Relaxed surfaces of CsSe2Li4SK (P4/nmm)

Miller indices refer to the conventional cell with roughly a = 4.4 Å, c = 21.9 Å. A slab's termination, or an adsorbate's site, needn't be the most stable one. Unless it was free, the lattice is the bulk crystal's, which may come from another functional.

A (001) slab (2 Cs, 2 K, 8 Li, 2 S and 4 Se atoms), relaxed in r2SCAN:
18
Lattice="4.3492 0 0 0 4.3492 0 0 0 35.3391" pbc="T T F"
Cs 3.262 3.262 8.14
Se 1.087 1.087 9.742
Li 3.262 1.087 11.184
Li 1.087 3.262 11.184
S 3.262 3.262 12.557
Li 3.262 1.087 13.928
Li 1.087 3.262 13.928
Se 1.087 1.087 15.39
K 3.262 3.262 16.512
K 1.087 1.087 18.827
Se 3.262 3.262 19.949
Li 3.262 1.087 21.411
Li 1.087 3.262 21.411
S 1.087 1.087 22.782
Li 3.262 1.087 24.155
Li 1.087 3.262 24.155
Se 3.262 3.262 25.597
Cs 1.087 1.087 27.199

A (001) slab (4 Cs, 4 K, 16 Li, 4 S and 8 Se atoms), relaxed in r2SCAN with the first 18 atoms held:
36
Lattice="4.3492 0 0 0 4.3492 0 0 0 57.1747" pbc="T T F"
K 1.087 1.087 18.844
Se 3.262 3.262 19.961
Li 3.262 1.087 21.416
Li 1.087 3.262 21.416
S 1.087 1.087 22.779
Li 3.262 1.087 24.146
Li 1.087 3.262 24.146
Se 3.262 3.262 25.588
Cs 1.087 1.087 27.149
Cs 3.262 3.262 30.026
Se 1.087 1.087 31.587
Li 3.262 1.087 33.029
Li 1.087 3.262 33.029
S 3.262 3.262 34.396
Li 3.262 1.087 35.759
Li 1.087 3.262 35.759
Se 1.087 1.087 37.214
K 3.262 3.262 38.331
Cs 3.262 3.262 8.14
Se 1.087 1.087 9.742
Li 3.262 1.087 11.184
Li 1.087 3.262 11.184
S 3.262 3.262 12.557
Li 3.262 1.087 13.928
Li 1.087 3.262 13.928
Se 1.087 1.087 15.39
K 3.262 3.262 16.512
K 1.087 1.087 40.663
Se 3.262 3.262 41.785
Li 3.262 1.087 43.247
Li 1.087 3.262 43.247
S 1.087 1.087 44.618
Li 3.262 1.087 45.991
Li 1.087 3.262 45.991
Se 3.262 3.262 47.432
Cs 1.087 1.087 49.035
